Relaxed structures from a DFT study of these cases:
- Mg on Ga's site with added H near the interface of amorphous Al2O3 on amorphous InGaZnO4
- Mg on Ga's site near the interface of amorphous Al2O3 on amorphous InGaZnO4

They can include metastable forms and reference structures, such as a clean host or a free molecule. Learned potentials proposed many of the starting structures, and made any amorphous part.

A periodic cell (Al52Ga19HIn20MgO158Zn20), relaxed in r2SCAN:
271
Lattice="11 0 0 0 11 0 0 0 25.6374" pbc="T T T"
O 7.581 9.478 0.218
O 0.286 9.914 0.241
Ga 8.297 3.75 0.315
In 2.571 3.942 0.492
Zn 6.946 0.249 0.675
Zn 3.56 0.53 0.681
O 5.708 7.181 0.658
Ga 5.693 5.295 1.079
O 8.963 5.328 1.095
In 3.576 7.504 1.084
O 1.388 7.713 1.13
In 9.416 9.083 1.056
O 5.854 3.222 1.174
In 10.946 6.138 1.166
O 3.838 5.379 1.307
O 3.087 2.196 1.634
O 9.083 2.66 1.607
Zn 10.986 2.887 1.644
O 3.351 9.797 1.587
O 0.409 0.966 1.743
Zn 1.474 9.633 1.846
O 0.927 4.469 2.175
O 5.823 0.278 2.336
O 9.647 7.532 2.536
O 8.805 10.589 2.466
Ga 5.804 2.106 2.573
O 6.39 5.543 2.869
Zn 8.443 5.805 2.961
Ga 10.379 0.29 3.095
O 4.289 7.682 3.094
Ga 2.841 2.008 3.43
Zn 8.851 2.864 3.511
O 0.408 9.715 3.5
In 4.276 9.861 3.488
O 1.065 6.713 3.711
O 7.164 2.07 3.824
O 4.594 2.664 3.888
Zn 4.99 4.674 3.98
Ga 1.342 4.867 3.966
Ga 10.739 7.968 3.974
O 2.898 0.336 4.133
In 7.386 10.906 4.133
O 1.627 2.994 4.346
O 9.343 4.54 4.26
Zn 2.884 7.108 4.31
In 6.024 7.307 4.301
O 6.039 9.37 4.436
O 10.101 1.454 4.49
O 3.205 5.17 4.561
O 7.918 6.882 5.013
Zn 1.614 10.165 5.046
O 2.979 8.824 5.156
Ga 5.701 2.396 5.51
O 6.163 4.205 5.539
O 8.768 10.049 5.488
Zn 0.107 2.938 5.642
O 10.646 8.106 5.772
O 6.561 0.857 5.934
O 0.842 4.89 5.888
In 8.269 4.976 5.97
O 5.034 6.813 6.126
In 2.779 4.013 6.367
In 9.766 0.527 6.503
O 4.123 2.292 6.582
In 8.661 8.228 6.611
Zn 0.28 6.516 6.73
O 0.821 10.726 6.729
O 9.707 2.614 7.022
In 3.876 8.268 6.989
Zn 2.719 0.899 7.117
O 1.475 2.49 7.146
O 4.12 10.363 7.343
Zn 5.633 5.375 7.367
O 9.401 6.283 7.388
O 1.737 7.668 7.606
In 6.329 10.811 7.681
O 7.422 4.423 7.802
O 7.015 8.798 7.805
Ga 0.798 9.279 7.905
O 3.974 4.486 8.011
O 8.415 0.404 8.152
In 8.07 2.546 8.516
Ga 4.389 2.697 8.546
O 6.061 1.874 8.626
O 10.086 9.024 8.595
In 0.231 2.997 8.769
Zn 8.542 5.498 9.026
O 3.301 1.156 9.127
O 4.172 8.312 9.141
O 5.881 6.124 9.221
Ga 3.85 10.209 9.258
O 1.922 9.742 9.359
O 10.93 1.07 9.516
O 9.449 3.792 9.639
Zn 2.213 7.536 9.564
In 6.322 8.143 9.686
O 5.678 10.411 9.807
O 1.689 3.783 9.995
In 9.32 10.926 10.01
Zn 1.621 0.493 10.137
Ga 9.954 7.887 10.111
O 8.295 7.046 10.215
Ga 4.655 5.285 10.3
O 0.434 6.888 10.345
O 4.551 3.399 10.36
Zn 6.088 1.285 10.549
O 8.048 1.522 10.59
O 3.091 6.283 10.712
Ga 2.918 2.958 11.189
O 9.743 9.352 11.288
In 1.22 5.268 11.499
O 2.182 1.371 11.714
In 9.204 2.863 11.713
Mg 4.211 7.577 11.792
O 5.46 5.915 11.938
Zn 7.474 6.248 11.943
O 5.964 8.544 11.922
O 3.353 9.447 11.862
O 5.234 1.233 12.249
O 10.939 3.757 12.271
O 8.116 4.521 12.386
Zn 5.029 10.323 12.376
O 2.882 4.195 12.53
O 10.129 1.095 12.733
Ga 0.942 1.298 13.048
Ga 9.776 8.906 13.084
O 8.314 7.706 13.222
Zn 4.485 4.829 13.293
Ga 2.227 9.227 13.277
H 2.684 6.486 13.401
O 0.55 8.285 13.411
O 3.223 7.289 13.469
Ga 5.973 2.012 13.7
O 0.802 5.636 13.652
Ga 6.69 8.439 13.704
O 7.824 2.187 13.797
O 5.911 3.819 14.044
O 1.471 10.791 13.961
Al 0.112 4.054 14.05
Al 7.787 4.067 14.055
O 6.283 10.197 14.066
O 1.017 2.56 14.325
O 9.491 9.926 14.567
Al 0.655 7.01 14.671
In 9.338 1.049 14.771
O 9.479 3.89 14.827
O 7.462 5.585 15.027
O 3.111 9.22 15.022
O 5.718 7.621 15.192
O 4.122 5.706 15.31
O 5.346 1.444 15.387
Al 3.674 7.525 15.359
O 10.201 7.235 15.595
Al 1.969 10.432 15.674
Al 6.215 10.923 15.669
O 3.087 3.407 15.844
Al 5.821 5.679 15.8
O 1.994 6.813 15.765
Al 8.635 6.492 16.036
Al 9.821 8.983 16.043
Al 1.423 2.536 16.073
O 0.69 4.292 16.099
Al 2.477 5.061 16.077
O 7.86 0.289 16.227
O 2.255 1.008 16.309
O 10.542 1.891 16.434
Al 4.61 2.757 16.409
O 8.188 8.248 16.353
O 0.466 9.656 16.37
Al 9.837 3.595 16.645
O 5.744 4.107 16.776
O 5.529 9.755 16.786
Al 6.51 8.22 16.914
O 8.082 2.811 17.213
O 8.928 5.155 17.19
O 6.644 6.399 17.347
O 3.972 7.68 17.291
Al 7.285 4.322 17.61
O 2.729 10.151 17.653
Al 7.914 1.157 17.765
O 4.303 1.935 17.928
O 2.54 5.224 17.854
Al 4.204 9.324 17.858
Al 2.638 1.066 18.141
O 1.542 2.59 18.061
Al 0.977 9.586 18.084
Al 2.738 6.888 18.332
O 10.32 3.521 18.486
O 6.498 0.54 18.64
Al 1.159 4.322 18.62
O 1.379 7.958 18.57
O 10.191 9.105 18.572
Al 10.896 1.805 18.651
O 6.74 8.508 18.701
O 0.887 0.215 18.826
O 9.336 0.827 18.756
O 0.117 5.76 18.878
Al 7.202 6.793 19.132
Al 9.458 5.054 19.205
O 7.469 4.743 19.32
O 8.94 6.841 19.33
Al 10.693 7.447 19.279
Al 5.128 1.518 19.467
O 4.552 9.354 19.634
Al 9.482 10.315 19.661
Al 6.389 9.974 19.787
O 3.34 0.888 19.882
O 3.464 6.752 19.945
O 1.874 4.257 20.336
O 5.954 6.394 20.34
O 0.452 1.924 20.449
O 5.997 2.805 20.451
O 7.995 10.184 20.513
Al 0.982 0.208 20.721
Al 4.85 7.767 20.745
Al 6.161 4.628 20.778
O 5.571 0.357 20.874
O 9.777 4.712 20.936
O 2.071 9.763 20.85
O 0.109 7.481 21.006
Al 3.761 10.479 20.951
Al 2.954 5.481 21.051
O 10.449 10.383 21.088
Al 1.304 3.012 21.473
O 6.207 8.781 21.455
O 4.382 4.577 21.625
Al 6.602 1.662 21.819
Al 0.062 5.786 21.812
Al 1.668 8.178 21.775
O 3.62 8.25 22.011
Al 7.594 9.618 22.139
O 8.272 2.341 22.25
O 1.833 6.285 22.155
O 7.194 4.859 22.295
Al 8.878 4.198 22.386
O 1.009 0.477 22.536
O 2.699 2.465 22.494
O 0.441 3.982 22.638
O 3.873 10.94 22.76
Al 4.149 3.379 22.913
Al 10.615 10.248 22.876
O 6.985 0.102 23.007
O 9.064 9.081 22.991
O 5.617 2.408 23.124
O 9.788 5.943 23.087
Al 2.477 0.865 23.311
O 0.772 8.863 23.277
O 5.029 6.433 23.599
Al 4.149 7.903 23.638
Al 6.584 5.756 23.708
Al 5.352 10.825 23.745
Al 9.281 7.465 23.763
Al 8.713 1.728 23.873
O 10.005 0.535 24.189
O 9.317 3.545 24.205
O 7.583 7.163 24.193
Al 0.102 3.938 24.333
O 5.364 9.119 24.252
O 4.061 3.478 24.682
O 2.832 8.041 24.768
O 2.155 0.538 24.97
Al 5.717 2.648 25.019
Al 1.049 8.394 25.015
O 6.695 4.602 25.093
O 5.2 0.813 25.226
O 7.507 1.952 25.178
O 0.995 5.155 25.213
O 10.268 7.665 25.229
Al 6.563 8.218 25.206
O 0.59 2.58 25.346
Al 0.45 0.745 25.509

A periodic cell (Al52Ga19HIn20MgO158Zn20), relaxed in r2SCAN:
271
Lattice="11 0 0 0 11 0 0 0 25.6374" pbc="T T T"
Ga 8.284 3.725 0.314
O 7.594 9.472 0.256
O 0.291 9.913 0.272
In 2.58 3.932 0.489
Zn 6.882 0.233 0.597
Zn 3.615 0.493 0.673
O 5.721 7.173 0.676
Ga 5.706 5.288 1.091
O 8.968 5.308 1.077
In 10.945 6.125 1.133
In 3.578 7.487 1.105
O 1.387 7.693 1.136
In 9.425 9.071 1.119
O 5.901 3.223 1.187
O 3.851 5.363 1.334
O 3.116 2.186 1.598
O 9.058 2.646 1.624
O 3.374 9.735 1.551
Zn 10.961 2.875 1.655
O 0.433 0.966 1.769
Zn 1.508 9.616 1.852
O 5.665 0.289 2.157
O 0.911 4.461 2.18
Ga 5.817 2.056 2.555
O 9.701 7.474 2.577
O 8.887 10.498 2.622
O 6.42 5.532 2.899
Zn 8.48 5.728 2.945
O 4.348 7.681 3.12
Ga 10.462 0.275 3.159
Ga 2.878 1.959 3.382
In 4.408 9.863 3.408
Zn 8.82 2.787 3.534
O 0.492 9.687 3.532
O 1.195 6.706 3.764
O 7.138 1.93 3.85
O 4.623 2.634 3.885
Ga 1.401 4.841 3.941
Zn 5.034 4.629 3.982
Ga 10.839 7.928 3.981
O 2.978 0.279 4.055
O 1.68 2.933 4.326
O 9.252 4.484 4.284
In 6.106 7.325 4.294
O 6.21 9.387 4.314
Zn 3.007 7.093 4.419
In 7.621 10.884 4.377
O 10.065 1.444 4.503
O 3.252 5.117 4.577
Zn 1.745 10.124 5.03
O 7.933 6.885 5.149
O 3.13 8.822 5.247
Ga 5.695 2.267 5.503
Zn 0.044 2.811 5.592
O 6.197 4.087 5.589
O 0.804 4.761 5.813
O 10.731 8.044 5.784
O 8.922 10.101 5.808
In 8.271 4.959 6.031
O 6.588 0.787 6.051
O 5.056 6.793 6.093
In 2.726 3.821 6.26
O 4.09 2.143 6.549
Zn 0.37 6.412 6.65
In 8.75 8.192 6.715
O 0.972 10.621 6.753
In 9.922 0.429 7.034
O 1.414 2.363 7.112
O 9.65 2.567 7.099
Zn 5.488 5.217 7.148
In 3.993 8.239 7.096
Zn 2.733 0.736 7.201
O 9.524 6.173 7.367
O 1.855 7.502 7.58
O 4.166 10.276 7.587
O 6.998 8.744 7.848
Ga 0.867 9.086 7.798
In 6.326 10.79 7.84
O 3.895 4.39 7.913
O 7.405 4.527 7.951
O 10.139 8.854 8.441
O 8.347 0.369 8.476
Ga 4.303 2.633 8.499
O 6.003 1.891 8.615
In 8.01 2.567 8.56
In 0.258 2.967 8.753
H 6.532 5.435 9.077
Zn 8.885 5.481 9.053
O 10.859 0.919 9.231
O 3.243 1.141 9.165
O 5.759 6.029 9.204
O 4.274 8.183 9.288
O 1.888 9.574 9.347
Zn 2.118 7.405 9.551
Ga 3.827 10.042 9.566
O 9.515 3.76 9.672
In 6.395 8.178 9.762
Zn 1.539 0.385 9.99
O 1.655 3.796 9.993
O 5.686 10.43 9.975
Ga 9.938 7.935 10.067
O 8.274 7.016 10.174
O 4.498 3.341 10.33
O 0.329 6.797 10.321
In 9.284 0.213 10.445
Ga 4.538 5.199 10.406
Zn 5.941 1.436 10.566
O 7.878 1.785 10.673
O 3.025 6.232 10.725
Ga 2.849 2.881 11.153
O 9.664 9.347 11.252
O 2.019 1.32 11.571
In 1.212 5.249 11.582
O 3.434 9.579 11.637
In 9.138 3.026 11.75
Mg 4.191 7.57 11.768
O 5.418 5.885 11.917
O 6.014 8.47 11.95
Zn 7.439 6.355 11.996
O 5.148 1.267 12.285
O 10.975 3.622 12.314
Zn 5.152 10.332 12.298
O 10.042 0.989 12.4
O 2.863 4.097 12.518
O 8.147 4.674 12.461
Ga 0.829 1.243 12.928
Ga 9.803 8.927 13.067
Ga 2.366 9.195 13.197
O 8.328 7.754 13.26
O 0.56 8.317 13.301
Zn 4.362 4.914 13.363
O 3.248 7.513 13.419
O 0.62 5.608 13.601
Ga 5.946 2.058 13.689
O 7.829 2.219 13.748
Ga 6.698 8.463 13.759
O 1.498 10.763 13.818
O 5.891 3.86 13.994
O 6.3 10.233 14.05
Al 0.054 4.013 14.104
Al 7.732 4.12 14.082
O 0.723 2.349 14.359
Al 0.691 7.037 14.536
O 9.525 10.016 14.53
In 9.316 1.124 14.808
O 9.406 3.862 14.865
O 7.441 5.632 15.049
O 3.14 9.331 15.073
O 4.112 5.748 15.244
Al 3.619 7.581 15.225
O 5.744 7.655 15.216
O 5.344 1.492 15.382
O 10.232 7.294 15.503
Al 1.919 10.483 15.562
O 1.971 6.824 15.686
Al 6.196 10.961 15.661
O 3.048 3.418 15.76
Al 5.793 5.774 15.817
O 0.675 4.277 15.969
Al 2.448 5.09 16.015
Al 8.687 6.532 15.979
Al 9.846 9.021 15.994
Al 1.377 2.532 16.065
O 7.84 0.356 16.221
O 2.22 1.016 16.284
O 8.216 8.277 16.335
O 0.466 9.716 16.343
Al 4.581 2.808 16.386
O 10.483 1.913 16.531
Al 9.763 3.613 16.685
O 5.705 4.172 16.754
O 5.548 9.784 16.787
Al 6.538 8.258 16.926
O 8.034 2.881 17.238
O 8.93 5.218 17.176
O 3.949 7.697 17.251
O 6.624 6.432 17.379
Al 7.247 4.422 17.602
O 2.737 10.212 17.723
Al 7.886 1.213 17.775
O 2.498 5.245 17.796
Al 4.187 9.338 17.817
O 4.276 1.988 17.906
O 1.527 2.626 18.028
Al 2.624 1.085 18.127
Al 0.991 9.63 18.061
Al 2.729 6.909 18.295
O 10.313 3.571 18.488
O 1.372 7.986 18.529
O 6.47 0.582 18.627
Al 10.869 1.833 18.626
Al 1.161 4.345 18.642
O 10.2 9.146 18.566
O 6.764 8.55 18.704
O 0.857 0.253 18.817
O 9.299 0.872 18.773
O 0.127 5.791 18.895
Al 9.457 5.101 19.215
Al 7.21 6.838 19.151
O 7.472 4.798 19.321
O 8.95 6.885 19.34
Al 10.704 7.49 19.273
Al 5.109 1.568 19.451
O 4.553 9.379 19.616
Al 9.477 10.348 19.653
Al 6.376 10.015 19.776
O 3.327 0.946 19.875
O 3.454 6.768 19.913
O 1.894 4.266 20.331
O 0.448 1.959 20.434
O 5.997 2.848 20.431
O 5.952 6.436 20.351
O 7.987 10.21 20.501
Al 0.97 0.239 20.71
Al 4.835 7.803 20.73
Al 6.161 4.667 20.78
O 2.068 9.792 20.842
O 5.561 0.401 20.86
O 9.776 4.745 20.94
Al 3.752 10.525 20.914
Al 2.954 5.512 21.042
O 0.116 7.52 21.003
O 10.438 10.414 21.088
Al 1.31 3.025 21.473
O 6.187 8.822 21.458
O 4.382 4.613 21.622
Al 6.602 1.698 21.8
Al 0.056 5.819 21.811
Al 1.671 8.204 21.776
O 3.608 8.235 22.013
O 1.823 6.297 22.147
Al 7.597 9.637 22.123
O 8.279 2.359 22.237
O 7.203 4.883 22.293
Al 8.886 4.213 22.387
O 1.009 0.507 22.528
O 2.704 2.485 22.503
O 0.432 3.987 22.634
O 3.863 10.942 22.73
Al 4.152 3.412 22.909
Al 10.616 10.269 22.873
O 6.988 0.122 22.988
O 9.06 9.094 22.985
O 5.631 2.462 23.1
O 9.793 5.968 23.094
Al 2.48 0.875 23.311
O 0.774 8.886 23.286
O 5.033 6.437 23.621
Al 4.146 7.902 23.643
Al 6.59 5.765 23.713
Al 5.348 10.816 23.695
Al 9.278 7.486 23.771
Al 8.718 1.729 23.857
O 10.011 0.536 24.191
O 9.32 3.546 24.204
O 7.585 7.173 24.206
Al 0.107 3.92 24.331
O 5.368 9.125 24.259
O 4.073 3.503 24.68
O 2.829 8.028 24.774
O 2.168 0.531 24.972
Al 5.725 2.669 24.996
Al 1.052 8.403 25.023
O 5.19 0.837 25.143
O 6.695 4.599 25.088
O 7.508 1.951 25.16
O 1.009 5.136 25.206
O 10.263 7.679 25.243
Al 6.565 8.222 25.222
O 0.583 2.57 25.361
Al 0.468 0.737 25.527

A periodic cell (Al52Ga19HIn20MgO158Zn20), relaxed in r2SCAN:
271
Lattice="11 0 0 0 11 0 0 0 25.6374" pbc="T T T"
O 7.59 9.486 0.245
Ga 8.282 3.74 0.31
O 0.29 9.918 0.26
In 2.576 3.946 0.492
Zn 6.886 0.247 0.619
Zn 3.611 0.518 0.688
O 5.71 7.184 0.663
Ga 5.697 5.297 1.09
O 8.96 5.327 1.061
In 3.575 7.505 1.106
O 1.387 7.706 1.136
In 9.421 9.089 1.108
O 5.896 3.232 1.185
In 10.942 6.137 1.15
O 3.842 5.38 1.329
O 3.095 2.205 1.607
O 9.055 2.655 1.609
O 3.364 9.755 1.551
Zn 10.961 2.88 1.656
O 0.417 0.966 1.756
Zn 1.495 9.63 1.858
O 5.664 0.315 2.171
O 0.899 4.469 2.192
Ga 5.812 2.085 2.57
O 9.69 7.501 2.558
O 8.858 10.508 2.62
O 6.396 5.561 2.884
Zn 8.446 5.776 2.921
Ga 10.437 0.284 3.146
O 4.319 7.711 3.128
Ga 2.869 1.993 3.397
In 4.39 9.897 3.408
Zn 8.825 2.811 3.52
O 0.477 9.705 3.542
O 1.15 6.721 3.757
O 7.137 1.962 3.864
O 4.608 2.658 3.885
Zn 4.995 4.675 3.992
Ga 1.354 4.858 3.965
Ga 10.802 7.951 3.985
O 2.952 0.305 4.054
O 9.256 4.525 4.234
In 6.068 7.349 4.306
O 6.173 9.421 4.346
O 1.675 2.964 4.351
Zn 2.95 7.135 4.407
In 7.592 10.918 4.396
O 10.059 1.472 4.47
O 3.211 5.168 4.583
O 7.929 6.923 5.079
Zn 1.72 10.177 5.051
O 3.105 8.86 5.254
Ga 5.699 2.337 5.51
O 6.145 4.159 5.543
Zn 0.069 2.762 5.608
O 0.769 4.781 5.847
O 10.691 8.052 5.787
O 8.895 10.116 5.811
In 8.227 4.981 5.949
O 6.552 0.829 6.081
O 5.082 6.83 6.139
In 2.731 3.913 6.294
O 4.093 2.218 6.572
Zn 0.259 6.415 6.675
In 8.699 8.204 6.7
O 0.968 10.639 6.791
In 9.909 0.363 7.1
O 1.426 2.42 7.137
O 9.681 2.486 7.107
In 3.992 8.296 7.072
Zn 2.715 0.835 7.288
Zn 5.614 5.356 7.351
O 9.397 6.222 7.392
O 1.835 7.499 7.573
O 4.07 10.346 7.698
O 7.404 4.389 7.784
O 6.929 8.773 7.826
Ga 0.892 9.091 7.831
O 3.92 4.501 7.929
In 6.263 10.812 7.873
O 10.147 8.897 8.437
O 8.309 0.333 8.514
In 8.011 2.525 8.531
Ga 4.371 2.756 8.462
O 5.994 1.883 8.649
In 0.185 3.011 8.732
Zn 8.49 5.495 9.018
O 10.809 0.966 9.291
O 3.163 1.466 9.26
O 5.949 6.033 9.255
O 4.198 8.109 9.257
O 1.879 9.63 9.371
Zn 2.214 7.215 9.473
O 9.421 3.804 9.636
In 6.372 8.074 9.713
Ga 3.78 9.909 9.658
Zn 1.492 0.388 9.994
O 1.594 3.833 9.992
Ga 9.978 7.933 10.037
O 5.602 10.41 10.012
O 8.322 7.065 10.207
O 4.567 3.408 10.346
O 0.408 6.848 10.313
Ga 4.714 5.254 10.353
In 9.251 0.201 10.485
Zn 5.901 1.487 10.582
O 7.863 1.752 10.716
O 3.074 6.129 10.786
Ga 2.863 2.753 10.864
O 9.731 9.355 11.258
In 1.191 5.268 11.53
O 1.95 1.321 11.573
In 9.106 3.077 11.7
O 3.435 9.539 11.659
Mg 4.186 7.53 11.822
O 6.012 8.447 11.949
O 5.418 5.894 11.985
Zn 7.442 6.365 11.967
Zn 5.214 10.308 12.237
O 5.134 1.24 12.297
O 10.868 3.808 12.304
O 8.036 4.647 12.436
O 10.031 1.061 12.529
O 2.955 3.843 12.534
Ga 0.84 1.218 12.986
Ga 9.819 8.855 13.048
Ga 2.372 9.194 13.217
H 2.489 3.362 13.25
O 8.33 7.713 13.254
O 0.586 8.274 13.278
Zn 4.414 4.94 13.369
O 3.229 7.499 13.462
O 0.945 5.549 13.645
Ga 5.919 2.04 13.7
O 7.792 2.233 13.788
Ga 6.701 8.44 13.753
O 1.475 10.742 13.872
O 5.853 3.831 14.04
O 6.333 10.219 14.043
Al 0.073 4.07 14.091
Al 7.704 4.112 14.078
O 1.064 2.562 14.199
Al 0.789 7.02 14.522
O 9.527 9.939 14.504
In 9.235 1.026 14.73
O 9.425 3.981 14.81
O 7.412 5.613 15.055
O 3.171 9.34 15.074
O 4.114 5.747 15.249
O 5.754 7.653 15.226
Al 3.646 7.59 15.258
O 5.328 1.463 15.395
O 10.267 7.23 15.419
Al 1.938 10.456 15.617
Al 6.185 10.935 15.655
O 3.067 3.435 15.77
O 1.992 6.858 15.762
Al 5.788 5.77 15.853
Al 8.726 6.47 15.923
Al 1.388 2.54 16.015
O 0.668 4.283 16.004
Al 2.452 5.102 16.026
Al 9.876 8.953 15.951
O 7.834 0.305 16.214
O 2.213 1.022 16.274
O 10.492 1.923 16.258
O 8.265 8.207 16.333
Al 4.593 2.802 16.391
O 0.467 9.671 16.357
Al 9.78 3.594 16.623
O 5.709 4.161 16.78
O 5.563 9.762 16.794
Al 6.581 8.245 16.929
O 8.052 2.854 17.179
O 8.936 5.194 17.164
O 3.965 7.69 17.258
O 6.611 6.427 17.398
Al 7.27 4.391 17.593
Al 7.903 1.195 17.747
O 2.729 10.195 17.683
O 2.519 5.229 17.806
Al 4.194 9.331 17.815
O 4.269 1.977 17.907
O 1.502 2.602 18.02
Al 2.621 1.078 18.119
Al 0.98 9.607 18.083
Al 2.739 6.9 18.291
O 10.299 3.522 18.452
O 1.38 7.966 18.546
O 6.488 0.586 18.619
Al 1.168 4.335 18.618
O 10.214 9.126 18.604
O 9.339 0.86 18.728
Al 10.899 1.835 18.727
O 6.81 8.553 18.702
O 0.873 0.242 18.832
O 0.122 5.762 18.872
Al 7.223 6.829 19.146
Al 9.458 5.069 19.207
O 7.488 4.761 19.313
O 8.958 6.853 19.349
Al 10.706 7.462 19.282
Al 5.114 1.556 19.446
O 4.566 9.368 19.604
Al 9.488 10.346 19.656
Al 6.392 10.009 19.771
O 3.325 0.923 19.869
O 3.47 6.76 19.908
O 1.896 4.257 20.319
O 5.966 6.421 20.34
O 5.997 2.833 20.429
O 0.461 1.948 20.473
O 7.996 10.243 20.505
Al 0.995 0.217 20.73
Al 4.85 7.789 20.726
O 5.561 0.387 20.849
Al 6.167 4.652 20.772
O 2.08 9.771 20.838
O 9.796 4.711 20.934
Al 3.766 10.507 20.918
Al 2.964 5.502 21.03
O 0.125 7.493 21.006
O 10.448 10.419 21.092
O 6.209 8.814 21.434
Al 1.331 3.034 21.486
O 4.387 4.601 21.611
Al 6.602 1.688 21.801
Al 0.068 5.801 21.818
Al 1.679 8.188 21.777
O 3.626 8.238 22.006
O 1.843 6.289 22.143
Al 7.603 9.641 22.12
O 8.278 2.352 22.233
O 7.205 4.879 22.285
Al 8.882 4.207 22.381
O 1.029 0.484 22.539
O 2.717 2.478 22.502
O 0.462 4.002 22.644
O 3.873 10.939 22.731
Al 4.159 3.414 22.912
Al 10.62 10.262 22.879
O 6.982 0.119 22.984
O 9.064 9.092 22.98
O 5.633 2.458 23.1
O 9.789 5.962 23.082
Al 2.495 0.873 23.319
O 0.776 8.873 23.28
O 5.034 6.432 23.6
Al 4.15 7.897 23.64
Al 6.593 5.766 23.706
Al 5.351 10.818 23.708
Al 9.282 7.482 23.767
Al 8.721 1.735 23.858
O 10.013 0.54 24.183
O 9.322 3.549 24.19
O 7.585 7.175 24.199
O 5.372 9.121 24.249
Al 0.106 3.932 24.336
O 4.072 3.507 24.68
O 2.831 8.029 24.768
O 2.173 0.542 24.979
Al 5.726 2.672 25
Al 1.052 8.401 25.023
O 6.692 4.602 25.081
O 5.189 0.84 25.151
O 7.508 1.956 25.156
O 1.002 5.149 25.215
O 10.264 7.682 25.237
Al 6.569 8.227 25.217
O 0.582 2.577 25.357
Al 0.468 0.744 25.523
